Relaxed structures: amorphous Fe63B14Co13W10

A learned potential made each cell by melting and quenching, and DFT then relaxed it at 0 K.

A cell of the glass, with its volume free (B13Co13Fe62W10), relaxed in r2SCAN:
98
Lattice="10.3692 0 0 0 10.3692 0 0 0 10.3692" pbc="T T T"
W 1.957 6.394 0.018
Fe 2.853 3.592 0.274
B 4.004 5.652 0.279
W 9.266 6.671 0.409
Fe 3.766 1.041 0.459
B 7.329 10.034 0.466
Fe 6.74 7.869 0.642
Co 5.143 9.605 0.649
Fe 8.505 3.436 0.868
Fe 5.314 4.21 0.991
Fe 0.62 4.467 1.004
Co 7.257 5.513 0.971
Fe 8.971 9.072 1.034
W 6.582 1.693 1.077
Fe 4.263 7.472 1.203
Co 9.668 1.038 1.38
B 0.624 9.848 1.55
Fe 1.588 1.654 1.712
Fe 2.653 9.332 1.918
B 2.394 7.199 2.103
Fe 0.402 7.608 2.114
B 2.128 3.72 2.228
Fe 3.497 5.308 2.247
Fe 4.071 2.73 2.332
Fe 7.271 10.066 2.573
Fe 4.783 0.521 2.739
W 9.155 5.113 2.82
Fe 7.951 7.424 2.796
Fe 8.536 2.188 2.968
Fe 1.352 5.654 3.04
Co 5.931 6.1 3.014
Fe 5.518 8.559 3.001
Fe 6.724 3.671 3.118
Fe 0.408 3.112 3.202
W 9.569 9.404 3.319
B 6.562 1.552 3.483
B 4.809 4.337 3.506
Co 3.554 7.431 3.659
Fe 2.634 1.331 3.974
Fe 2.65 3.792 4.246
Fe 0.298 1.023 4.293
Fe 1.508 8.42 4.335
Co 3.599 9.646 4.423
B 0.459 4.745 4.645
Fe 9.954 7.016 4.595
Fe 8.273 0.672 4.7
Fe 4.963 2.552 4.689
Fe 7.871 6.025 4.891
Fe 3.987 5.617 4.96
Fe 7.656 8.53 5.029
W 5.905 10.358 5.04
W 9.023 3.585 5.099
Fe 5.57 7.388 5.165
Fe 6.114 4.608 5.326
Co 1.81 6.19 5.354
Fe 9.93 9.313 5.684
Fe 1.172 2.776 5.902
Fe 7.141 2.274 6.015
Co 3.419 1.727 6.249
W 1.832 10.151 6.323
Fe 3.471 8.006 6.39
B 4.153 10.027 6.416
Fe 9.643 1.169 6.549
Fe 10.288 5.44 6.61
B 6.971 6.828 6.625
B 0.98 7.848 6.611
Fe 3.208 4.088 6.704
Fe 8.83 7.585 6.955
Fe 7.833 10.162 7.103
Fe 7.766 4.839 7.157
Fe 5.489 1.086 7.306
Co 5.415 3.46 7.292
Fe 5.156 6.016 7.266
Fe 5.956 8.653 7.391
Fe 9.628 3.173 7.6
Fe 2.426 6.269 7.592
Fe 10.306 9.453 8.013
Fe 1.014 1.394 8.083
Fe 3.07 2.306 8.546
Fe 0.051 6.866 8.534
Co 2.094 8.484 8.475
Fe 3.829 10.127 8.488
W 7.594 2.313 8.555
W 1.325 4.31 8.615
Fe 7.157 6.668 8.808
Co 4.026 4.78 8.917
Fe 4.313 7.506 9.09
Co 6.381 0.049 9.162
Fe 9.145 4.747 9.238
Fe 8.289 8.734 9.161
Fe 6.535 4.426 9.268
Co 9.038 0.589 9.506
Fe 5.158 2.42 9.522
Fe 0.13 2.512 10.025
Fe 1.647 0.245 10.071
B 5.606 6.173 10.223
Fe 0.494 8.592 10.221
B 3.17 8.998 10.246

A cell of the glass, with its volume free (B15Co13Fe64W10), relaxed in r2SCAN:
102
Lattice="10.4709 0 0 0 10.4709 0 0 0 10.4709" pbc="T T T"
Fe 5.907 2.882 0.034
Co 0.096 8.131 0.337
Fe 8.385 4.68 0.353
B 3.739 8.33 0.414
Fe 5.819 8.912 0.372
Co 8.415 9.187 0.533
W 3.946 0.069 0.876
Fe 6.772 0.465 1.096
Fe 9.937 0.715 1.132
W 6.918 6.776 1.072
B 1.217 2.434 1.284
Fe 7.923 2.566 1.385
Co 3.429 2.72 1.374
Fe 1.666 4.415 1.678
Fe 5.76 4.627 1.663
B 10.001 4.909 1.846
Fe 3.686 6.074 1.937
Fe 9.147 6.797 1.866
Fe 0.972 6.589 1.962
Co 2.273 8.531 1.962
Fe 1.722 0.559 2.101
Fe 4.806 8.128 2.292
Fe 10.023 2.907 2.487
Co 5.809 2.275 2.596
W 10.142 9.12 2.585
Fe 7.952 4.824 2.742
Fe 7.402 8.631 2.707
B 3.56 9.696 3.126
Fe 5.632 10.241 3.13
Fe 8.051 0.551 3.158
Fe 4.007 4.029 3.357
Fe 3.751 1.272 3.462
W 1.768 2.806 3.665
Fe 2.256 5.579 3.843
Fe 5.859 6.2 3.805
Fe 10.327 0.898 3.891
Co 8.149 2.84 4.055
Fe 10.093 4.927 4.068
Co 0.835 7.45 4.057
B 5.691 8.327 4.147
Fe 1.789 9.892 4.114
Fe 3.492 7.644 4.245
Fe 8.497 7.053 4.263
Fe 6.067 3.891 4.779
B 7.754 5.051 4.75
Fe 6.085 1.321 4.987
Fe 9.699 9.065 5.071
Fe 7.196 9.369 5.1
Fe 4.047 2.683 5.428
Fe 8.445 0.945 5.541
W 4.3 9.782 5.481
Fe 2.117 1.27 5.668
Fe 10.382 2.588 5.684
Fe 1.675 4.27 5.707
W 4.124 5.383 5.763
B 2.221 6.583 5.85
B 8.8 5.748 5.938
Co 1.709 8.615 5.922
Fe 5.679 7.641 6.143
Co 0.153 6.687 6.161
Fe 8.27 3.624 6.341
B 10.186 4.702 6.341
Co 0.202 0.155 6.422
B 3.617 7.707 6.436
Fe 6.756 5.586 6.714
Fe 8.237 7.708 6.784
B 8.779 9.827 6.926
Fe 4.166 1.131 7.225
Fe 6.72 1.886 7.193
Fe 6.708 9.884 7.348
Fe 2.921 3.54 7.54
Co 2.22 10.101 7.532
Fe 9.239 1.536 7.731
Fe 5.339 3.725 7.786
Fe 10.377 8.546 7.806
Fe 1.398 5.365 7.939
Fe 2.15 7.521 7.876
Fe 1.342 1.745 8.03
Fe 10.367 3.602 8.045
Fe 9.103 5.622 8.039
Fe 4.389 6.164 8.078
W 4.378 8.885 8.47
B 8.434 9.139 8.556
Fe 6.658 7.584 8.681
Fe 7.823 3.313 8.853
B 0.429 6.993 8.997
B 3.334 0.372 9.112
W 5.563 0.77 9.279
Co 10.226 10.381 9.313
Fe 3.659 2.347 9.437
Fe 6.471 5.237 9.39
B 7.051 9.597 9.45
Fe 8.117 1.004 9.743
Fe 8.776 7.174 9.668
W 1.962 9.18 9.839
Co 1.727 3.688 9.886
Fe 4.055 4.544 10.077
Fe 10.017 2.652 10.191
W 2.382 6.559 10.211
Fe 1.677 1.163 10.283
Fe 0.068 5.389 10.275
Fe 4.889 6.763 10.345

A cell of the glass, with its volume free (B13Co13Fe62W10), relaxed in r2SCAN:
98
Lattice="10.3608 0 0 0 10.3608 0 0 0 10.3608" pbc="T T T"
B 6.636 9.19 0.043
Fe 6.733 1.316 0.114
W 1.9 6.258 0.177
Fe 4.718 10.153 0.185
Fe 0.74 8.777 0.383
Co 8.594 9.336 0.397
Fe 8.37 5.332 0.487
Fe 2.254 0.329 1.237
Fe 2.482 3.559 1.219
Fe 5.358 7.917 1.167
Fe 0.382 2.274 1.274
B 0.075 0.085 1.394
Co 7.604 7.44 1.5
Fe 8.684 1.177 1.641
Fe 5.242 3.195 1.648
Fe 7.804 3.345 1.69
Fe 3.107 8.213 1.739
B 5.088 1.094 1.755
Fe 9.955 6.995 1.825
Fe 3.997 5.754 1.904
Fe 0.47 4.588 2.097
B 6.742 1.693 2.244
Fe 6.43 5.454 2.212
Fe 6.71 9.851 2.155
Fe 9.091 9.276 2.665
Fe 1.051 8.809 2.832
Fe 1.795 6.406 2.923
Fe 4.475 9.763 2.903
Fe 3.344 1.934 2.995
B 1.352 2.85 3.085
W 8.701 5.237 3.302
Fe 0.422 0.854 3.367
Fe 9.614 2.909 3.474
Fe 5.375 7.378 3.609
Co 4.802 4.348 3.673
Fe 5.52 1.342 3.83
Fe 8.095 1.022 3.945
Fe 6.939 3.245 3.936
Fe 7.818 7.57 3.874
Fe 2.562 4.3 3.962
B 3.569 6.134 3.961
Fe 2.473 10.198 4.055
Fe 10.223 7.196 4.268
Co 3.306 8.062 4.422
Co 6.596 5.381 4.801
Fe 0.394 4.491 4.925
Fe 6.694 9.533 4.883
Fe 9.553 9.527 4.95
B 1.354 8.536 4.973
Fe 1.859 2.223 5.095
Fe 1.87 6.377 5.484
Fe 4.44 2.95 5.569
B 6.552 7.214 5.568
W 4.264 0.308 5.689
Fe 9.862 1.705 5.659
Fe 8.624 3.663 5.79
Co 6.834 1.461 5.936
Fe 4.473 5.928 5.858
W 8.689 6.114 5.931
Fe 1.357 0.042 6.113
Fe 5.129 8.394 6.39
Fe 2.417 4.225 6.55
Fe 0.081 8.07 6.634
Co 6.488 3.839 6.687
Fe 7.758 8.344 6.838
W 2.671 8.294 6.92
Fe 9.247 0.056 7.13
Fe 2.799 1.876 7.474
Fe 6.335 6.097 7.509
B 0.601 1.276 7.614
Fe 0.143 3.275 7.612
Fe 4.467 4.02 7.842
W 0.71 5.839 7.791
Fe 5.45 1.779 7.918
Fe 8.032 2.187 7.87
B 8.938 6.908 7.924
Fe 4.051 10.178 8.046
Fe 3.414 6.246 8.212
Fe 8.512 4.834 8.3
W 6.923 10.121 8.374
Fe 1.38 9.943 8.498
Fe 9.599 8.734 8.697
B 1.304 7.757 8.813
W 5.286 8.104 8.81
Co 2.286 4.035 8.955
Co 7.632 7.494 9.383
W 9.626 0.794 9.547
Fe 1.483 1.967 9.529
W 6.455 3.662 9.476
B 2.913 0.413 9.594
Fe 2.996 8.564 9.735
Co 9.888 6.744 9.853
Co 4.081 2.149 9.978
Fe 8.863 3.015 9.989
Co 0.281 4.371 10.077
Fe 4.157 4.656 10.164
Co 6.054 5.964 10.194
B 4.054 6.794 10.329

A cell of the glass, with its volume free (B15Co13Fe64W10), relaxed in r2SCAN:
102
Lattice="10.474 0 0 0 10.474 0 0 0 10.474" pbc="T T T"
Fe 9.716 0.653 0.109
Fe 6.43 4.323 0.214
Fe 2.562 4.807 0.2
Fe 4.526 0.47 0.376
Co 7.043 0.184 0.484
Fe 0.171 5.551 0.472
Fe 0.583 2.903 0.594
Fe 6.736 8.265 0.684
W 9.425 8.454 0.831
Fe 8.207 5.839 0.885
B 2.641 9.707 1.078
Fe 8.162 2.291 1.175
Fe 2.962 2.656 1.277
Co 1.472 7.652 1.279
Fe 4.395 8.654 1.375
Co 4.53 4.548 1.568
Fe 5.523 2.177 1.673
Fe 0.866 10.377 1.678
Fe 6.104 6.294 1.986
B 10.097 1.595 2.05
Co 9.619 4.023 2.208
Fe 3.455 6.541 2.288
Fe 1.661 4.782 2.425
Fe 8.749 10.435 2.464
Fe 10.013 6.325 2.582
Fe 6.025 10.074 2.631
Fe 3.34 0.67 2.69
B 7.17 1.531 2.792
Fe 6.955 3.873 2.82
Fe 7.885 7.882 2.766
Co 1.248 2.523 2.986
B 8.058 5.757 3.008
Fe 10.378 8.639 3.194
Fe 2.565 8.91 3.192
Co 3.728 3.346 3.399
B 4.901 5.472 3.487
Fe 9.072 2.283 3.722
Fe 4.977 7.71 3.796
Fe 1.446 6.89 3.905
Fe 5.395 1.871 4.006
W 0.651 0.36 4.071
Fe 3.099 5.394 4.512
Fe 6.685 6.247 4.492
Fe 0.407 4.665 4.598
B 2.091 3.462 4.656
Fe 8.54 4.533 4.713
W 7.404 0.6 4.781
Co 5.672 4.121 4.778
Fe 7.093 8.654 4.784
Fe 4.843 10.01 4.824
B 0.609 2.437 4.906
W 9.294 6.997 4.883
Fe 2.985 1.581 5.101
B 2.652 10.007 5.067
Fe 3.294 7.918 5.532
Fe 1.064 8.671 5.452
Fe 9.319 9.5 5.514
Fe 7.362 2.853 5.852
Fe 3.63 3.656 6.143
Fe 4.697 5.885 6.21
W 9.545 1.535 6.253
Fe 5.338 1.615 6.39
Fe 1.361 0.533 6.535
Fe 5.71 8.011 6.539
B 5.649 3.949 6.733
Co 7.232 5.399 6.661
W 1.664 6.145 6.741
W 1.223 3.312 6.806
B 10.306 7.762 6.812
Fe 9.725 5.564 6.899
Co 8.218 7.823 7.118
W 3.841 9.973 7.132
Fe 7.004 10.098 7.106
Co 9.148 3.496 7.589
Fe 1.723 8.534 7.707
Fe 10.077 9.856 7.841
B 4.687 3.086 7.875
Fe 3.069 1.825 8.031
Fe 3.895 7.314 7.985
Fe 3.074 4.611 8.322
B 1.91 0.006 8.437
W 6.864 3.236 8.416
Fe 5.348 5.2 8.542
Fe 5.578 0.983 8.666
Fe 0.4 1.744 8.737
Co 6.579 7.154 8.707
Fe 8.249 1.213 8.775
Fe 0.615 4.557 8.899
Co 8.218 5.445 8.926
W 10.21 7.183 8.914
Fe 5.495 9.095 9.158
Fe 8.108 9.299 9.173
B 2.122 3.05 9.528
Fe 2.123 6.798 9.543
Fe 3.254 9.108 9.67
Fe 4.39 2.963 9.88
B 8.189 7.311 9.881
Fe 0.904 9.366 9.945
Co 9.117 3.552 9.996
Fe 2.209 0.993 10.246
B 6.435 2.073 10.287
Fe 4.61 6.691 10.34
